Relaxed structures: Pm-3m Ti3AlC(110) on R-3c Al2O3(0001)

4 cells of Ti3AlC(110) on 5 of Al2O3(0001), with [001] along [10-10]; the film is strained by +0.8% and −1.2% in the plane and +0.2% along its normal. The learned potential PET-MAD placed the film on the substrate, for up to three pairs of terminations. DFT then relaxed up to 6 Å on each side of the interface, with the rest of the substrate held and the rest of the film rigid, and the same atoms of each slab alone.

The interface (96 Al, 16 C, 120 O and 48 Ti atoms), relaxed in r2SCAN+rVV10:
280
Lattice="0 8.2256 0 -11.8726 -4.1128 0 0 0 40.96" pbc="T T F"
Al -7.123 -1.37 6.607
Al -9.498 2.742 6.607
Al -4.748 2.742 6.607
Al 0.001 2.742 6.607
Al -2.374 6.855 6.607
O -11.069 -2.845 6.8
O -8.802 -1.332 6.8
O -4.053 -1.332 6.8
O -10.998 0.062 6.8
O -6.249 0.062 6.8
O -1.5 0.062 6.8
O -8.694 1.268 6.8
O -3.945 1.268 6.8
O -11.176 2.781 6.8
O -6.427 2.781 6.8
O -1.678 2.781 6.8
O -8.623 4.175 6.8
O -3.874 4.175 6.8
O -6.32 5.381 6.8
O -1.571 5.381 6.8
Al -9.498 -2.743 7.683
Al -7.123 1.37 7.683
Al -2.374 1.37 7.683
Al -4.749 5.483 7.683
Al 0 5.483 7.683
Al -9.498 0 7.946
Al -4.749 0 7.946
Al 0 0 7.946
Al -7.123 4.112 7.946
Al -2.374 4.112 7.946
O -8.02 -2.742 8.948
O -10.239 -1.463 8.946
O -5.489 -1.463 8.946
O -7.861 0.089 8.947
O -3.112 0.089 8.947
O -10.395 1.371 8.948
O -5.646 1.371 8.948
O -0.896 1.371 8.948
O -7.864 2.649 8.946
O -3.115 2.649 8.946
O -10.235 4.202 8.947
O -5.486 4.202 8.947
O -0.737 4.202 8.947
O -3.271 5.484 8.948
O -0.74 6.762 8.946
Al -7.123 -1.372 9.821
Al -9.498 2.741 9.821
Al -4.749 2.741 9.821
Al 0 2.741 9.821
Al -2.374 6.854 9.821
Al -9.498 -2.742 10.278
Al -7.124 1.371 10.278
Al -2.375 1.371 10.278
Al -4.749 5.484 10.278
Al 0 5.484 10.278
O -11.145 -2.631 11.124
O -8.578 -1.371 11.124
O -11.145 -0.111 11.124
O -6.396 -0.111 11.124
O -1.647 -0.111 11.124
O -8.771 1.482 11.124
O -4.022 1.482 11.124
O -10.953 2.742 11.124
O -6.203 2.742 11.124
O -1.454 2.742 11.124
O -8.771 4.001 11.124
O -4.022 4.001 11.124
O -6.396 5.595 11.124
O -1.647 5.595 11.124
O -3.829 6.855 11.124
Al -9.498 0 11.962
Al -4.749 0 11.962
Al 0 0 11.962
Al -7.124 4.113 11.962
Al -2.374 4.113 11.962
Al -7.124 -1.371 12.445
Al -9.498 2.742 12.445
Al -4.749 2.742 12.445
Al 0 2.742 12.445
Al -2.374 6.855 12.445
O -10.225 -1.259 13.283
O -5.476 -1.259 13.283
O -8.044 0 13.283
O -3.295 0 13.283
O -10.225 1.26 13.283
O -5.476 1.26 13.283
O -0.727 1.259 13.283
O -7.851 2.853 13.283
O -3.102 2.853 13.283
O -10.418 4.113 13.283
O -5.669 4.113 13.283
O -0.92 4.113 13.283
O -7.851 5.372 13.283
O -3.102 5.372 13.283
O -0.727 6.966 13.283
Al -9.498 -2.742 14.121
Al -7.124 1.371 14.121
Al -2.374 1.371 14.121
Al -4.749 5.484 14.121
Al 0 5.484 14.121
Al -9.498 0 14.603
Al -4.749 0 14.603
Al 0 0 14.603
Al -7.124 4.113 14.603
Al -2.374 4.113 14.603
O -10.953 -2.742 15.441
O -8.771 -1.482 15.441
O -11.145 0.111 15.441
O -6.396 0.111 15.441
O -1.647 0.111 15.441
O -8.578 1.371 15.441
O -3.829 1.371 15.441
O -11.145 2.631 15.441
O -6.396 2.63 15.441
O -1.647 2.631 15.441
O -8.771 4.224 15.441
O -4.022 4.224 15.441
O -6.203 5.484 15.441
O -1.454 5.484 15.441
O -4.022 6.743 15.441
Al -7.124 -1.371 16.279
Al -9.498 2.742 16.279
Al -4.749 2.742 16.279
Al 0 2.742 16.279
Al -2.374 6.855 16.279
Al -9.498 -2.742 16.762
Al -7.124 1.371 16.762
Al -2.374 1.371 16.762
Al -4.749 5.484 16.762
Al 0 5.484 16.762
O -7.851 -2.631 17.6
O -10.418 -1.371 17.6
O -5.669 -1.371 17.6
O -7.851 -0.111 17.6
O -3.102 -0.111 17.6
O -10.225 1.482 17.6
O -5.476 1.482 17.6
O -0.727 1.482 17.6
O -8.044 2.742 17.6
O -3.295 2.742 17.6
O -10.225 4.001 17.6
O -5.476 4.001 17.6
O -0.727 4.001 17.6
O -3.102 5.595 17.6
O -0.92 6.855 17.6
Al -9.501 0.004 18.436
Al -4.747 0.007 18.415
Al -0.004 0.006 18.432
Al -7.121 4.109 18.433
Al -2.375 4.112 18.431
Al -7.123 -1.367 18.919
Al -9.504 2.725 18.926
Al -4.742 2.736 18.923
Al -0.004 2.748 18.927
Al -2.371 6.849 18.93
O -11.169 -2.873 19.744
O -8.778 -1.296 19.748
O -4.014 1.232 19.746
O -3.85 4.147 19.747
O -4.017 -1.289 19.759
O -10.967 0.012 19.802
O -6.224 0.021 19.756
O -1.485 0.016 19.784
O -8.771 1.252 19.791
O -11.136 2.807 19.81
O -6.361 2.829 19.805
O -1.631 2.827 19.757
O -8.59 4.12 19.754
O -6.41 5.369 19.765
O -1.645 5.366 19.776
Al -9.532 -2.754 20.627
Al -2.391 1.371 20.721
Al -4.77 5.501 20.682
Al -7.131 1.345 20.763
Al -0.042 5.472 20.777
Al -9.483 -0.081 21.034
Al -4.768 -0.054 20.983
Al -7.129 4.134 21.042
Al -2.362 4.097 21.015
Al -0.047 8.206 21.046
O -3.126 2.667 21.743
O -10.289 -1.532 21.836
O -5.519 -1.453 21.837
O -10.261 4.201 21.84
O -7.897 0.036 21.917
O -7.796 2.685 21.859
O -5.51 4.264 21.939
O -0.769 6.792 21.884
O -3.212 0.068 21.976
O -5.524 1.253 22.013
O -0.8 4.185 21.956
O -8.052 5.428 22.017
O -3.251 5.425 21.983
O -10.292 1.219 22.082
O -0.881 1.283 22.072
Al -4.745 2.772 22.341
Al -9.432 2.751 22.381
Al -7.093 -1.369 22.619
Al 0 2.77 22.648
Al -2.35 6.864 22.692
Ti -9.757 -3.055 23.628
Ti -4.227 5.038 23.744
Ti -4.043 0.714 23.814
Ti -10.074 0.87 24.105
Al -1.134 0.871 24.202
C -4.147 2.898 24.232
C -4.017 -1.248 24.287
C -9.943 -1.144 24.343
C -9.921 3.035 24.258
Al -1.026 4.937 24.414
Al -7.055 0.905 24.496
Al -7.007 4.923 24.594
Ti -11.55 -1.34 25.542
Ti -5.585 -1.174 25.595
Ti -2.58 2.917 25.563
Ti -11.467 3.047 25.588
Ti -2.466 6.988 25.579
Ti -8.446 -1.199 25.667
Ti -8.454 2.947 25.657
Ti -5.577 2.882 25.674
Al -4.035 0.843 27.143
C -1.089 2.917 27.117
C -1.055 7.027 27.135
Al -9.97 -3.23 27.192
C -6.99 -1.187 27.188
Al -9.972 0.863 27.166
Ti -1.076 0.859 27.209
C -7.019 2.919 27.198
Al -4.036 4.98 27.152
Ti -1.05 4.967 27.215
Ti -7.002 0.86 27.299
Ti -6.994 4.984 27.301
Ti -11.47 -1.198 28.635
Ti -11.457 2.925 28.642
Ti -2.552 2.921 28.634
Ti -2.536 7.021 28.646
Ti -8.477 -1.194 28.673
Ti -5.515 -1.193 28.662
Ti -8.483 2.93 28.681
Ti -5.526 2.915 28.671
Ti -9.973 -3.25 30.118
C -9.975 -1.194 30.123
C -4.038 -1.194 30.123
Ti -9.973 0.863 30.118
Al -7.005 0.864 30.13
Ti -4.037 0.863 30.118
Al -1.069 0.864 30.13
C -9.975 2.919 30.123
C -4.038 2.919 30.123
Al -7.005 4.977 30.13
Ti -4.037 4.976 30.118
Al -1.069 4.977 30.13
Ti -11.447 -1.194 31.589
Ti -8.498 -1.194 31.585
Ti -5.511 -1.194 31.589
Ti -11.447 2.919 31.589
Ti -8.498 2.918 31.585
Ti -5.511 2.919 31.589
Ti -2.562 2.918 31.585
Ti -2.562 7.031 31.585
C -7.006 -1.197 33.038
Ti -7.003 0.86 33.036
Ti -1.067 0.86 33.036
C -7.006 2.916 33.038
C -1.07 2.916 33.038
Ti -7.003 4.973 33.036
Ti -1.067 4.973 33.036
C -1.07 7.028 33.038
Al -9.972 -3.249 33.146
Al -9.972 0.864 33.146
Al -4.036 0.864 33.146
Al -4.036 4.976 33.146
Ti -11.498 -1.192 34.459
Ti -8.452 -1.19 34.456
Ti -5.562 -1.192 34.459
Ti -11.498 2.921 34.459
Ti -8.452 2.923 34.456
Ti -5.562 2.921 34.459
Ti -2.516 2.923 34.456
Ti -2.516 7.036 34.456

The strained slab of Pm-3m Ti3AlC(110) alone (16 Al, 16 C and 48 Ti atoms), relaxed in r2SCAN+rVV10:
80
Lattice="0 8.2256 0 -11.8726 -4.1128 0 0 0 24" pbc="T T F"
Ti -10.021 -3.253 6.744
Ti -10.02 0.86 6.743
Ti -4.084 0.86 6.743
Ti -4.084 4.972 6.744
C -10.02 -1.197 6.959
C -4.084 -1.197 6.959
C -10.02 2.916 6.959
C -4.084 2.916 6.959
Al -7.052 0.86 7.145
Al -1.115 0.859 7.145
Al -7.052 4.972 7.145
Al -1.116 4.972 7.145
Ti -11.544 -1.196 8.314
Ti -8.496 -1.198 8.313
Ti -5.608 -1.196 8.314
Ti -11.544 2.916 8.314
Ti -8.496 2.915 8.313
Ti -5.608 2.917 8.314
Ti -2.56 2.915 8.313
Ti -2.56 7.028 8.313
Al -10.021 -3.253 9.848
Al -10.021 0.86 9.848
Al -4.084 0.86 9.848
Al -4.084 4.972 9.848
C -7.052 -1.197 9.869
C -7.052 2.916 9.869
C -1.116 2.916 9.869
C -1.116 7.029 9.869
Ti -7.053 0.86 9.96
Ti -1.116 0.86 9.96
Ti -7.053 4.972 9.96
Ti -1.116 4.973 9.96
Ti -11.512 -1.197 11.359
Ti -8.53 -1.196 11.358
Ti -5.575 -1.197 11.359
Ti -11.512 2.915 11.359
Ti -8.53 2.916 11.358
Ti -5.576 2.915 11.359
Ti -2.594 2.916 11.358
Ti -2.594 7.029 11.358
Ti -10.019 -3.253 12.817
C -10.021 -1.197 12.822
C -4.085 -1.197 12.822
Ti -10.019 0.86 12.817
Al -7.051 0.861 12.829
Ti -4.083 0.86 12.817
Al -1.115 0.86 12.829
C -10.021 2.916 12.822
C -4.085 2.916 12.822
Al -7.051 4.973 12.829
Ti -4.083 4.972 12.817
Al -1.115 4.973 12.829
Ti -11.493 -1.197 14.288
Ti -8.544 -1.198 14.284
Ti -5.557 -1.197 14.288
Ti -11.493 2.916 14.288
Ti -8.544 2.915 14.284
Ti -5.557 2.916 14.288
Ti -2.608 2.915 14.284
Ti -2.608 7.027 14.284
C -7.053 -1.201 15.737
Ti -7.05 0.856 15.735
Ti -1.113 0.856 15.735
C -7.053 2.912 15.737
C -1.116 2.912 15.737
Ti -7.05 4.969 15.735
Ti -1.113 4.969 15.735
C -1.116 7.025 15.737
Al -10.018 -3.253 15.845
Al -10.018 0.86 15.845
Al -4.082 0.86 15.845
Al -4.082 4.973 15.845
Ti -11.544 -1.195 17.158
Ti -8.499 -1.194 17.155
Ti -5.608 -1.195 17.158
Ti -11.544 2.917 17.158
Ti -8.499 2.919 17.155
Ti -5.608 2.917 17.158
Ti -2.562 2.919 17.155
Ti -2.562 7.032 17.155
